Relaxed point defects in CaZr2O5 (Cmcm)

Each is one defect in a periodic cell, named by the atoms that it adds and removes. Nearby atoms may have rearranged, and its site needn't be the most stable one. Unless it was free, the lattice is the bulk crystal's, which may come from another functional.

Zr in place of one O atom (Ca10O49Zr21, charge +6), loosely relaxed in r2SCAN:
80
Lattice="0 -10.7801 0 0 0 11.0036 -9.9562 -5.3901 0" pbc="T T T"
Zr -9.907 -6.822 0.466
O -9.936 -12.978 0.647
O -5.972 -12.866 0.641
Zr -4.036 -12.288 0.664
Zr -7.954 -12.219 0.713
O -3.986 -7.551 0.662
Zr -1.979 -6.917 0.725
Zr -5.967 -6.801 0.74
O -8.03 -7.424 0.828
O -7.971 -10.293 1.138
O -1.859 -4.976 1.098
O -5.756 -4.878 1.162
O -3.431 -10.387 1.337
O -1.835 -1.937 1.263
O -0.429 -10.45 1.388
Zr -2.02 -11.105 2.75
Ca -2.436 -3.716 2.75
Ca -9.843 -14.052 2.751
O -7.937 -12.89 2.751
O -4.044 -12.775 2.75
Ca -7.82 -8.835 2.751
Ca -4.056 -8.649 2.751
O -1.977 -7.631 2.751
O -5.977 -7.525 2.751
Ca -6.012 -3.326 2.751
O -0.428 -10.45 4.112
O -3.431 -10.387 4.164
O -1.835 -1.938 4.237
O -5.756 -4.878 4.34
O -7.974 -10.294 4.364
O -1.864 -4.975 4.403
O -8.03 -7.423 4.674
Zr -4.035 -12.288 4.838
Zr -7.953 -12.219 4.789
O -3.986 -7.551 4.841
Zr -1.979 -6.917 4.777
Zr -5.968 -6.802 4.762
O -9.936 -12.978 4.855
O -5.972 -12.866 4.861
Zr -9.907 -6.821 5.035
O -7.932 -14.127 6.141
O -5.994 -8.699 6.095
O -3.837 -3.238 6.055
Zr -7.954 -9.391 6.245
Zr -3.987 -9.291 6.244
O -1.985 -8.691 6.205
Zr -5.94 -3.975 6.233
O -0.041 -3.248 6.161
Zr -9.948 -14.622 6.285
Zr -1.957 -4.106 6.297
O -4.113 -11.236 6.574
O -6.087 -5.892 6.642
O -8.002 -11.293 6.677
O -2.042 -5.975 6.694
O -9.894 -5.809 6.697
O -9.919 -13.982 8.252
Ca -7.84 -12.835 8.253
Ca -3.924 -12.761 8.253
O -4.014 -8.683 8.252
O -7.984 -8.647 8.253
Ca -9.944 -7.473 8.253
Ca -2.025 -7.494 8.253
Ca -6.022 -7.424 8.253
O -5.83 -3.256 8.253
O -1.977 -3.272 8.253
O -8.004 -11.293 9.829
O -2.05 -5.975 9.811
O -9.892 -5.809 9.808
O -4.113 -11.235 9.932
O -6.089 -5.892 9.863
Zr -9.947 -14.621 10.219
Zr -1.957 -4.106 10.207
Zr -7.954 -9.391 10.261
Zr -3.987 -9.289 10.261
O -1.985 -8.692 10.3
Zr -5.94 -3.977 10.273
O -0.041 -3.248 10.344
O -7.932 -14.126 10.364
O -5.994 -8.698 10.411
O -3.837 -3.239 10.453

Zr in place of one O atom (Ca10O49Zr21, charge -2), loosely relaxed in r2SCAN:
80
Lattice="0 -10.7801 0 0 0 11.0036 -9.9562 -5.3901 0" pbc="T T T"
Zr -0.121 -1.48 0.471
O -0.032 -7.425 0.64
O -2.069 -2.146 0.646
O -5.999 -12.913 0.666
Zr -7.974 -12.273 0.691
Zr -4.033 -12.256 0.709
O -3.987 -7.521 0.667
Zr -2.054 -6.829 0.699
O -8.057 -7.459 0.817
Zr -6.06 -6.794 0.923
O -7.941 -10.35 1.125
O -5.506 -4.867 1.099
O -2.022 -4.899 1.141
O -9.754 -15.618 1.194
O -3.912 -10.332 1.153
O -7.97 -12.943 2.75
O -4.027 -12.939 2.748
Ca -7.906 -8.914 2.747
Ca -3.869 -8.807 2.748
O -5.842 -7.924 2.748
O -1.997 -7.482 2.749
Zr -8.768 -6.061 2.748
Ca -5.988 -3.453 2.749
Ca -2.013 -3.34 2.749
Ca -0.038 -8.586 2.751
O -9.748 -15.619 4.307
O -3.927 -10.332 4.342
O -7.992 -10.349 4.37
O -5.503 -4.866 4.399
O -2.02 -4.897 4.359
Zr -6.06 -6.792 4.574
O -8.057 -7.458 4.68
O -5.998 -12.911 4.831
Zr -7.976 -12.273 4.807
Zr -4.033 -12.256 4.788
O -3.987 -7.518 4.828
Zr -2.055 -6.826 4.798
O -2.068 -2.147 4.848
O -0.033 -7.425 4.862
Zr -0.12 -1.481 5.025
O -7.96 -14.087 6.14
O -6.015 -8.701 6.107
Zr -7.96 -9.364 6.204
Zr -4.041 -9.325 6.196
Zr -0.014 -9.347 6.207
O -2.013 -8.722 6.15
Zr -5.978 -4.008 6.22
Zr -2.045 -3.967 6.242
O -0.018 -3.394 6.23
O -3.998 -3.28 6.228
O -6.27 -5.917 6.584
O -7.92 -11.291 6.686
O -4.094 -11.263 6.666
O -2.105 -5.899 6.693
O -9.943 -5.822 6.83
O -9.953 -13.963 8.249
Ca -7.946 -12.886 8.25
O -7.952 -8.669 8.249
O -4.034 -8.61 8.249
Ca -6.039 -7.401 8.249
Ca -4.023 -12.829 8.251
Ca -2.009 -7.5 8.25
O -5.966 -3.299 8.25
O -2.021 -3.226 8.253
Ca 0.001 -2.133 8.252
O -9.908 -5.822 9.674
O -7.956 -11.293 9.812
O -4.11 -11.262 9.835
O -2.104 -5.901 9.808
O -6.263 -5.918 9.915
Zr -7.96 -9.367 10.291
Zr -4.042 -9.323 10.303
Zr -0.011 -9.346 10.297
O -2.01 -8.723 10.346
Zr -5.977 -4.01 10.282
Zr -2.045 -3.969 10.261
O -0.016 -3.397 10.278
O -3.997 -3.281 10.273
O -7.958 -14.087 10.361
O -6.014 -8.698 10.391

Zr in place of one O atom (Ca10O49Zr21, charge -4), loosely relaxed in r2SCAN:
80
Lattice="0 -10.7801 0 0 0 11.0036 -9.9562 -5.3901 0" pbc="T T T"
O -9.889 -12.862 0.597
Zr -4.019 -12.211 0.555
O -4.038 -7.451 0.587
Zr -9.934 -6.845 0.641
O -6.038 -12.958 0.701
Zr -7.957 -12.237 0.697
O -7.907 -7.569 0.722
Zr -1.985 -7.048 0.735
Zr -5.976 -6.841 0.689
O -1.988 -2.098 0.739
Zr -2.01 -10.354 1.106
O -7.999 -10.299 1.181
O -5.846 -4.897 1.165
O -1.97 -4.945 1.166
O -4.404 -10.316 1.265
Ca -7.933 -8.715 2.745
Ca -0.044 -8.651 2.741
Ca -3.938 -8.624 2.735
Ca -1.982 -3.36 2.736
Ca -5.958 -3.313 2.732
O -7.962 -12.9 2.793
O -9.93 -7.593 2.801
O -5.963 -7.48 2.79
O -3.963 -2.165 2.792
O -1.971 -7.221 2.901
O -9.887 -15.652 4.322
O -7.97 -10.283 4.344
O -3.951 -10.26 4.305
O -5.924 -4.886 4.338
O -1.969 -4.81 4.424
Zr -3.96 -12.198 4.729
Zr -9.938 -6.808 4.739
Zr -7.952 -12.219 4.783
Zr -5.955 -6.822 4.785
Zr -1.975 -6.771 4.842
O -9.937 -12.834 4.913
O -5.959 -12.847 4.862
O -7.946 -7.462 4.872
O -3.975 -7.438 4.912
O -1.97 -2.03 4.863
O -7.93 -14.083 6.135
O -5.971 -8.699 6.135
O -1.977 -8.702 6.138
Zr -9.941 -14.715 6.231
Zr -7.957 -9.334 6.235
Zr -3.964 -9.33 6.235
O -9.932 -8.668 6.163
Zr -5.951 -3.943 6.227
O -3.972 -3.28 6.15
Zr -1.973 -3.901 6.283
O -7.934 -11.269 6.683
O -3.931 -11.262 6.652
O -5.983 -5.877 6.683
O -0.031 -0.482 6.663
O -1.981 -5.823 6.768
O -9.93 -13.997 8.166
O -7.957 -8.644 8.221
O -3.977 -8.63 8.19
O -5.953 -3.26 8.219
Ca -7.944 -12.855 8.278
Ca -3.997 -12.822 8.25
Ca -5.96 -7.477 8.281
Ca -1.978 -7.507 8.29
Ca -9.912 -7.426 8.278
O -1.977 -3.162 8.256
O -4.633 -11.331 9.739
O -7.971 -11.27 9.832
O -9.325 -5.941 9.816
O -6.012 -5.877 9.825
O -1.993 -5.936 9.831
Zr -9.905 -14.847 10.302
O -7.892 -14.067 10.319
Zr -4 -9.475 10.328
Zr -7.954 -9.341 10.322
O -1.962 -8.837 10.264
O -6.042 -8.656 10.316
Zr -5.964 -3.953 10.31
O -3.955 -3.33 10.289
O -0.009 -3.335 10.287
Zr -1.98 -4.045 10.357

Zr in place of one O atom (Ca10O49Zr21, charge +3, atomic moments summing to 0.8 μB), relaxed in r2SCAN:
80
Lattice="0 -10.7801 0 0 0 11.0036 -9.9562 -5.3901 0" pbc="T T T"
Zr -4.034 -12.265 0.605
O -0.002 -7.557 0.638
O -3.965 -7.523 0.639
Zr -9.897 -6.894 0.641
O -5.993 -12.883 0.662
Zr -7.97 -12.217 0.712
O -7.942 -7.491 0.674
Zr -5.952 -6.826 0.716
Zr -1.981 -6.832 0.688
O -1.989 -2 0.782
O -5.889 -4.893 1.146
O -1.916 -4.893 1.099
O -7.974 -10.286 1.151
O -3.519 -10.382 1.256
O -7.97 -12.942 2.727
O -3.893 -12.751 2.744
Ca -7.974 -8.708 2.733
Ca -3.957 -8.662 2.727
Ca -0.015 -8.678 2.726
O -5.967 -7.558 2.731
O -1.985 -7.429 2.73
Ca -2.006 -3.467 2.733
Ca -5.958 -3.317 2.73
O -0.124 -1.904 2.738
Zr -2.029 -11.257 2.786
O -0.461 -10.355 4.241
O -8.003 -10.275 4.314
O -3.573 -10.342 4.262
O -5.94 -4.892 4.312
O -1.981 -4.876 4.372
Zr -7.982 -12.209 4.739
Zr -5.953 -6.824 4.746
O -1.988 -1.981 4.72
O -5.999 -12.877 4.804
O -7.944 -7.49 4.796
O -3.968 -7.505 4.82
O -0.009 -7.519 4.806
Zr -1.989 -6.814 4.771
Zr -4.05 -12.266 4.884
Zr -9.892 -6.869 4.89
O -7.984 -14.101 6.095
O -5.95 -8.711 6.106
O -3.971 -3.264 6.137
Zr -7.94 -9.357 6.214
Zr -3.957 -9.304 6.195
Zr -0.028 -9.291 6.172
O -1.993 -8.627 6.186
Zr -6 -3.979 6.209
Zr -1.985 -3.953 6.25
O -0.004 -3.248 6.153
O -7.962 -11.279 6.631
O -4.151 -11.234 6.636
O -5.973 -5.9 6.638
O -9.77 -5.828 6.632
O -1.981 -5.851 6.673
Ca -7.931 -12.822 8.216
Ca -4.015 -12.809 8.243
O -3.968 -8.663 8.245
O -7.959 -8.63 8.238
O 0.001 -8.615 8.195
Ca -5.971 -7.454 8.234
Ca -2.005 -7.418 8.224
O -5.963 -3.256 8.227
O -1.98 -3.159 8.238
Ca -9.913 -7.388 8.266
O -7.991 -11.282 9.826
O -6.008 -5.901 9.828
O -2.025 -5.859 9.794
O -4.157 -11.234 9.859
O -9.908 -5.8 9.935
Zr -0.001 -9.236 10.184
Zr -1.982 -3.962 10.232
O -7.96 -14.083 10.326
Zr -7.94 -9.361 10.26
Zr -3.951 -9.3 10.255
O -1.981 -8.629 10.273
Zr -5.986 -3.978 10.254
O -3.962 -3.267 10.331
O -0.004 -3.253 10.325
O -5.948 -8.715 10.365

Zr in place of one O atom (Ca10O49Zr21, charge +1, atomic moments summing to 2 μB), loosely relaxed in r2SCAN:
80
Lattice="0 -10.7801 0 0 0 11.0036 -9.9562 -5.3901 0" pbc="T T T"
Zr -4.031 -12.274 0.631
Zr -9.866 -6.871 0.585
O -6 -12.892 0.676
Zr -7.963 -12.211 0.712
O -7.892 -7.534 0.652
O -3.965 -7.514 0.651
O 0.001 -7.509 0.656
Zr -5.952 -6.829 0.725
Zr -1.988 -6.824 0.695
O -2.004 -1.999 0.692
O -1.947 -4.879 1.112
O -7.964 -10.284 1.155
O -3.57 -10.343 1.201
O -5.878 -4.892 1.155
Zr -1.693 -11.1 2.367
O -7.942 -12.894 2.748
O -3.918 -12.846 2.737
Ca -8 -8.692 2.735
Ca -3.953 -8.665 2.743
O -5.967 -7.554 2.745
O -1.989 -7.395 2.747
Ca -2.007 -3.429 2.748
Ca -5.963 -3.32 2.747
O -0.084 -2.051 2.743
Ca -9.941 -13.984 2.752
O -0.398 -10.309 4.216
O -7.982 -10.268 4.324
O -3.809 -10.301 4.299
O -5.993 -4.896 4.323
O -2.006 -4.878 4.37
O -5.973 -12.861 4.83
Zr -7.957 -12.199 4.775
Zr -3.994 -12.232 4.818
O -7.974 -7.475 4.815
O -3.984 -7.481 4.831
O -0.001 -7.475 4.84
Zr -5.985 -6.83 4.763
Zr -2.002 -6.807 4.795
Zr -0.025 -1.468 4.817
O -2.013 -2.128 4.88
O -7.983 -14.089 6.105
O -5.965 -8.696 6.127
Zr -7.96 -9.337 6.21
Zr -3.976 -9.326 6.194
Zr -0.029 -9.305 6.188
O -2.007 -8.65 6.168
Zr -5.992 -3.969 6.215
O -4.006 -3.298 6.171
O -0.001 -3.283 6.174
Zr -2.006 -3.937 6.253
O -9.825 -5.841 6.613
O -7.952 -11.267 6.657
O -4.034 -11.257 6.655
O -5.963 -5.894 6.654
O -1.993 -5.862 6.683
Ca -7.975 -12.847 8.232
Ca -4.032 -12.822 8.241
O -7.939 -8.62 8.24
O -0.014 -8.643 8.199
Ca -5.954 -7.455 8.243
Ca -9.916 -7.412 8.23
Ca -1.994 -7.441 8.232
O -5.995 -3.253 8.243
O -1.998 -3.158 8.248
O -3.968 -8.658 8.252
O -7.953 -11.285 9.826
O -5.996 -5.896 9.834
O -2.024 -5.855 9.801
O -9.844 -5.824 9.834
O -4.188 -11.252 9.855
Zr -1.979 -3.947 10.24
O -7.97 -14.075 10.343
Zr -7.93 -9.355 10.258
Zr -3.95 -9.322 10.266
Zr -0.015 -9.29 10.281
O -9.944 -8.703 10.279
O -1.987 -8.62 10.279
Zr -5.999 -3.972 10.269
O -3.982 -3.277 10.332
O -5.931 -8.717 10.356

Zr in place of one O atom (Ca10O49Zr21, charge +5, atomic moments summing to 0.4 μB), loosely relaxed in r2SCAN:
80
Lattice="0 -10.7801 0 0 0 11.0036 -9.9562 -5.3901 0" pbc="T T T"
O -5.978 -12.873 0.645
Zr -9.901 -6.863 0.559
O -9.938 -12.958 0.655
Zr -4.029 -12.286 0.663
Zr -7.953 -12.21 0.712
O -3.98 -7.554 0.668
O -7.979 -7.466 0.741
Zr -1.978 -6.907 0.721
Zr -5.959 -6.811 0.729
O -7.943 -10.285 1.148
O -1.902 -4.965 1.099
O -1.915 -1.932 1.139
O -5.839 -4.885 1.162
O -3.435 -10.387 1.332
O -0.472 -10.396 1.34
Ca -9.848 -14.04 2.751
O -7.934 -12.892 2.751
O -4.024 -12.794 2.751
Zr -1.975 -11.133 2.75
Ca -7.897 -8.777 2.751
Ca -4.057 -8.66 2.751
O -1.979 -7.619 2.751
O -5.986 -7.53 2.751
Ca -2.29 -3.638 2.75
Ca -5.999 -3.325 2.751
O -3.436 -10.387 4.169
O -0.472 -10.397 4.159
O -5.841 -4.885 4.339
O -7.946 -10.285 4.353
O -1.907 -4.966 4.402
O -1.915 -1.933 4.363
O -9.938 -12.958 4.847
Zr -4.029 -12.286 4.838
Zr -7.953 -12.211 4.79
O -3.98 -7.554 4.835
O -7.979 -7.466 4.761
Zr -1.978 -6.907 4.781
Zr -5.96 -6.812 4.772
O -5.978 -12.872 4.857
Zr -9.901 -6.862 4.942
O -7.947 -14.124 6.136
O -5.97 -8.714 6.119
O -3.872 -3.251 6.085
O -0.045 -3.251 6.138
Zr -7.949 -9.374 6.236
Zr -3.968 -9.3 6.239
O -1.981 -8.678 6.201
Zr -5.953 -3.974 6.233
Zr -9.953 -14.662 6.253
Zr -1.969 -4.085 6.294
O -4.106 -11.241 6.585
O -9.841 -5.839 6.639
O -8.009 -11.285 6.673
O -2.024 -5.959 6.699
O -6.01 -5.895 6.655
O -9.934 -14.044 8.253
Ca -7.894 -12.842 8.253
Ca -3.953 -12.778 8.253
O -3.986 -8.691 8.253
O -7.984 -8.636 8.252
Ca -1.996 -7.497 8.253
Ca -9.937 -7.441 8.252
Ca -5.997 -7.442 8.253
O -1.975 -3.251 8.252
O -5.879 -3.244 8.253
O -8.01 -11.285 9.832
O -2.03 -5.959 9.806
O -4.106 -11.241 9.921
O -6.012 -5.895 9.85
O -9.84 -5.839 9.866
Zr -1.969 -4.085 10.21
Zr -9.953 -14.662 10.255
Zr -7.948 -9.373 10.269
Zr -3.968 -9.3 10.267
O -1.98 -8.678 10.304
Zr -5.953 -3.974 10.273
O -7.947 -14.124 10.37
O -5.969 -8.713 10.387
O -3.872 -3.251 10.422
O -0.045 -3.25 10.367

Zr in place of one O atom (Ca10O49Zr21, charge -1, atomic moments summing to 0.8 μB), loosely relaxed in r2SCAN:
80
Lattice="0 -10.7801 0 0 0 11.0036 -9.9562 -5.3901 0" pbc="T T T"
Zr -0.113 -1.494 0.544
O -0.033 -7.464 0.642
O -5.997 -12.901 0.659
Zr -7.977 -12.278 0.691
Zr -4.023 -12.246 0.708
O -3.995 -7.512 0.655
Zr -2.051 -6.837 0.701
O -2.067 -2.157 0.659
O -8.04 -7.46 0.814
Zr -6.044 -6.807 0.859
O -7.96 -10.353 1.12
O -5.603 -4.868 1.121
O -2.019 -4.91 1.142
O -9.652 -15.634 1.174
O -3.915 -10.32 1.152
O -7.978 -12.958 2.749
O -4.024 -12.924 2.748
Ca -7.893 -8.939 2.749
Ca -3.906 -8.788 2.748
Ca -0.049 -8.608 2.749
O -5.876 -7.847 2.748
O -2.005 -7.505 2.749
Zr -8.69 -6.074 2.748
Ca -5.966 -3.393 2.748
Ca -2.033 -3.359 2.749
O -9.65 -15.635 4.324
O -3.925 -10.32 4.344
O -7.984 -10.353 4.376
O -5.601 -4.867 4.376
O -2.016 -4.909 4.356
Zr -6.043 -6.805 4.639
O -8.038 -7.461 4.684
O -5.996 -12.899 4.837
Zr -7.978 -12.278 4.806
Zr -4.022 -12.246 4.789
O -3.994 -7.511 4.84
Zr -2.051 -6.836 4.796
O -2.066 -2.157 4.838
O -0.033 -7.464 4.858
Zr -0.112 -1.495 4.955
O -6.017 -8.698 6.116
O -2.006 -8.721 6.15
O -7.957 -14.075 6.163
Zr -7.969 -9.369 6.218
Zr -4.031 -9.332 6.206
Zr -0.004 -9.335 6.22
Zr -5.977 -3.995 6.222
Zr -2.04 -3.974 6.239
O -0.018 -3.357 6.206
O -3.994 -3.293 6.214
O -6.238 -5.91 6.606
O -7.953 -11.287 6.689
O -4.091 -11.266 6.666
O -2.081 -5.904 6.689
O -0.111 -0.441 6.764
O -9.94 -13.982 8.25
Ca -7.93 -12.874 8.25
O -7.969 -8.65 8.25
Ca -6.028 -7.415 8.25
O -5.954 -3.287 8.25
Ca -4.005 -12.833 8.25
O -4.027 -8.615 8.25
Ca -2.009 -7.497 8.25
O -2.007 -3.238 8.252
Ca -0.013 -2.1 8.251
O -0.105 -0.44 9.737
O -7.972 -11.288 9.81
O -4.101 -11.266 9.835
O -2.081 -5.905 9.812
O -6.237 -5.91 9.894
O -7.956 -14.074 10.337
Zr -7.97 -9.37 10.28
Zr -4.031 -9.331 10.295
Zr -0.003 -9.334 10.282
O -2.005 -8.72 10.349
Zr -5.977 -3.995 10.279
Zr -2.04 -3.975 10.263
O -0.017 -3.358 10.297
O -3.993 -3.294 10.286
O -6.017 -8.697 10.384

Zr in place of one O atom (Ca10O49Zr21, charge -3, atomic moments summing to 0.6 μB), loosely relaxed in r2SCAN:
80
Lattice="0 -10.7801 0 0 0 11.0036 -9.9562 -5.3901 0" pbc="T T T"
O -9.918 -12.882 0.636
Zr -4.069 -12.224 0.609
O -3.988 -7.481 0.625
O -6.066 -12.968 0.721
Zr -7.978 -12.238 0.705
O -7.861 -7.568 0.744
Zr -9.868 -6.874 0.662
Zr -5.936 -6.854 0.698
Zr -1.975 -6.948 0.709
O -1.982 -1.931 0.793
Zr -1.981 -10.397 1.004
O -1.968 -4.893 1.141
O -7.984 -10.301 1.181
O -4.363 -10.296 1.22
O -5.894 -4.912 1.174
Ca -3.935 -8.672 2.748
Ca -0.04 -8.693 2.733
Ca -1.98 -3.32 2.737
O -7.986 -12.922 2.795
Ca -7.905 -8.731 2.76
O -9.898 -7.588 2.786
O -5.932 -7.504 2.798
O -1.975 -7.286 2.848
Ca -5.989 -3.335 2.751
O -3.998 -2.18 2.782
O -9.824 -15.665 4.321
O -4.078 -10.274 4.324
O -7.97 -10.29 4.354
O -5.944 -4.893 4.353
O -1.982 -4.829 4.389
Zr -3.979 -12.207 4.736
Zr -9.929 -6.816 4.743
Zr -7.961 -12.223 4.788
Zr -5.954 -6.826 4.793
Zr -1.98 -6.78 4.82
O -1.974 -2.043 4.836
O -5.971 -12.857 4.869
O -9.95 -12.849 4.887
O -7.943 -7.47 4.875
O -3.969 -7.452 4.896
O -1.985 -8.702 6.116
Zr -9.945 -14.719 6.211
O -7.937 -14.08 6.153
Zr -7.965 -9.338 6.244
Zr -3.975 -9.338 6.227
O -9.94 -8.664 6.162
O -5.978 -8.695 6.156
Zr -5.954 -3.945 6.24
O -3.974 -3.279 6.156
Zr -1.977 -3.905 6.256
O -7.958 -11.273 6.688
O -3.892 -11.267 6.655
O -5.964 -5.878 6.691
O -1.976 -5.835 6.731
O -0.053 -0.482 6.657
O -9.95 -14.004 8.161
O -7.972 -8.644 8.238
O -3.977 -8.635 8.195
O -5.952 -3.257 8.24
Ca -7.946 -12.851 8.278
Ca -3.992 -12.802 8.267
Ca -5.972 -7.47 8.278
Ca -1.986 -7.494 8.272
Ca -9.919 -7.395 8.289
O -1.978 -3.185 8.253
O -8.023 -11.271 9.841
O -4.691 -11.338 9.774
O -9.211 -5.94 9.841
O -5.916 -5.882 9.837
O -1.987 -5.896 9.809
Zr -9.897 -14.864 10.222
O -7.908 -14.076 10.335
Zr -4.004 -9.486 10.267
Zr -7.944 -9.342 10.319
O -6.027 -8.658 10.314
O -1.961 -8.741 10.31
Zr -5.97 -3.958 10.314
Zr -1.981 -4.006 10.306
O -3.951 -3.301 10.328
O -0.017 -3.296 10.314

Zr in place of one Ca atom (Ca9O50Zr21, charge +2), loosely relaxed in r2SCAN:
80
Lattice="0 -10.7801 0 0 0 11.0036 -9.9562 -5.3901 0" pbc="T T T"
O -5.992 -12.854 0.686
Zr -7.945 -12.208 0.668
Zr -3.98 -12.215 0.728
O -7.975 -7.474 0.664
O -3.96 -7.464 0.686
Zr -9.954 -6.822 0.749
Zr -5.97 -6.826 0.729
Zr -2.004 -6.821 0.671
O -1.978 -2.083 0.664
O -9.952 -12.94 0.772
O -7.95 -10.304 1.169
O -3.953 -10.288 1.159
O -5.996 -4.898 1.16
O -2.004 -4.915 1.169
O -9.952 -15.586 1.308
Zr -9.955 -14.104 2.748
Ca -7.951 -8.729 2.749
Ca -3.981 -8.748 2.749
O -1.823 -7.758 2.746
O -5.968 -7.55 2.749
Ca -5.971 -3.357 2.749
Ca -2.001 -3.339 2.749
O -3.984 -2.16 2.749
O -8.13 -13.149 2.751
O -9.954 -7.517 2.75
O -9.955 -15.584 4.192
O -7.946 -10.305 4.328
O -3.952 -10.288 4.339
O -5.999 -4.898 4.338
O -2.002 -4.915 4.329
O 0.001 -7.549 4.723
O -5.993 -12.854 4.813
Zr -7.946 -12.21 4.826
Zr -3.981 -12.215 4.769
O -7.974 -7.473 4.836
O -3.96 -7.465 4.812
Zr -9.954 -6.824 4.752
Zr -5.971 -6.826 4.769
Zr -2.006 -6.819 4.831
O -1.978 -2.084 4.836
O -5.975 -8.695 6.141
O -9.954 -8.637 6.125
O -3.978 -3.305 6.139
O -7.972 -14.061 6.161
Zr -3.989 -9.358 6.227
Zr -7.971 -9.324 6.214
Zr 0.001 -9.304 6.232
O -1.981 -8.671 6.163
Zr -5.965 -3.967 6.226
Zr -1.982 -3.932 6.214
O 0.001 -0.45 6.59
O -8.042 -11.274 6.657
O -4.002 -11.28 6.664
O -5.951 -5.889 6.663
O -1.917 -5.885 6.658
Ca -7.944 -12.835 8.25
O -1.97 -3.238 8.25
O -9.954 -14.023 8.252
Ca -3.982 -12.843 8.251
O -7.984 -8.629 8.251
O -3.982 -8.635 8.251
Ca -5.972 -7.453 8.251
Ca -9.955 -7.394 8.252
Ca -2.008 -7.445 8.251
O -5.971 -3.246 8.25
O -8.035 -11.274 9.843
O -4.002 -11.279 9.838
O -5.954 -5.889 9.838
O -1.913 -5.885 9.844
O -0.001 -0.449 9.913
Zr -9.955 -14.693 10.267
O -7.97 -14.061 10.34
Zr -3.988 -9.357 10.276
Zr -7.972 -9.322 10.288
O -1.981 -8.671 10.34
Zr -5.965 -3.968 10.276
Zr -1.981 -3.934 10.288
O -5.975 -8.693 10.362
O -9.954 -8.638 10.376
O -3.977 -3.304 10.361

Zr in place of one Ca atom (Ca9O50Zr21, charge +1, atomic moments summing to 0.8 μB), relaxed in r2SCAN:
80
Lattice="0 -10.7801 0 0 0 11.0036 -9.9562 -5.3901 0" pbc="T T T"
O -9.953 -12.911 0.713
O -5.981 -12.871 0.67
Zr -7.957 -12.226 0.688
Zr -3.98 -12.22 0.726
O -7.97 -7.474 0.662
O -3.972 -7.479 0.668
Zr -9.954 -6.815 0.748
Zr -5.971 -6.83 0.726
Zr -1.994 -6.839 0.688
O -1.983 -2.084 0.667
O -7.961 -10.302 1.165
O -3.965 -10.29 1.163
O -5.983 -4.899 1.163
O -1.982 -4.913 1.166
O -9.951 -15.603 1.286
O -8.069 -13.012 2.749
Ca -7.954 -8.732 2.75
Ca -3.969 -8.731 2.749
Zr -0.001 -8.68 2.749
O -5.965 -7.554 2.748
O -1.888 -7.621 2.749
O -9.953 -7.528 2.749
Ca -5.985 -3.341 2.749
Ca -1.998 -3.342 2.749
O -3.988 -2.165 2.75
O -9.953 -15.603 4.21
O -7.952 -10.302 4.332
O -3.962 -10.29 4.335
O -5.979 -4.9 4.335
O -1.971 -4.914 4.332
Zr -9.954 -6.814 4.749
O -9.954 -12.911 4.786
O -5.982 -12.87 4.831
Zr -7.957 -12.226 4.81
Zr -3.98 -12.22 4.772
O -7.971 -7.475 4.835
O -3.973 -7.479 4.829
Zr -5.971 -6.83 4.773
Zr -1.994 -6.839 4.81
O -1.982 -2.084 4.834
O -9.954 -8.652 6.132
O -5.977 -8.696 6.147
O -3.974 -3.306 6.146
Zr -9.955 -14.704 6.226
O -7.967 -14.076 6.168
Zr -3.99 -9.356 6.223
Zr -7.974 -9.334 6.213
O -1.985 -8.685 6.167
Zr -5.964 -3.964 6.223
Zr -1.981 -3.945 6.213
O 0 -0.461 6.605
O -8.01 -11.273 6.665
O -4 -11.281 6.664
O -5.963 -5.89 6.664
O -1.972 -5.883 6.665
O -9.955 -14.024 8.25
Ca -7.945 -12.839 8.251
Ca -3.975 -12.848 8.25
O -7.981 -8.625 8.251
O -3.986 -8.637 8.251
Ca -5.976 -7.457 8.251
Ca -9.954 -7.412 8.251
Ca -2.008 -7.448 8.25
O -5.965 -3.245 8.251
O -1.969 -3.236 8.25
O -8.001 -11.273 9.837
O -3.997 -11.281 9.838
O -5.958 -5.89 9.838
O -1.96 -5.883 9.836
O 0.001 -0.461 9.897
Zr -9.954 -14.704 10.276
O -7.967 -14.074 10.333
Zr -3.989 -9.355 10.279
Zr -7.973 -9.333 10.289
O -1.985 -8.686 10.336
Zr -5.964 -3.965 10.279
Zr -1.98 -3.945 10.288
O -5.977 -8.697 10.355
O -9.954 -8.65 10.37
O -3.974 -3.306 10.354
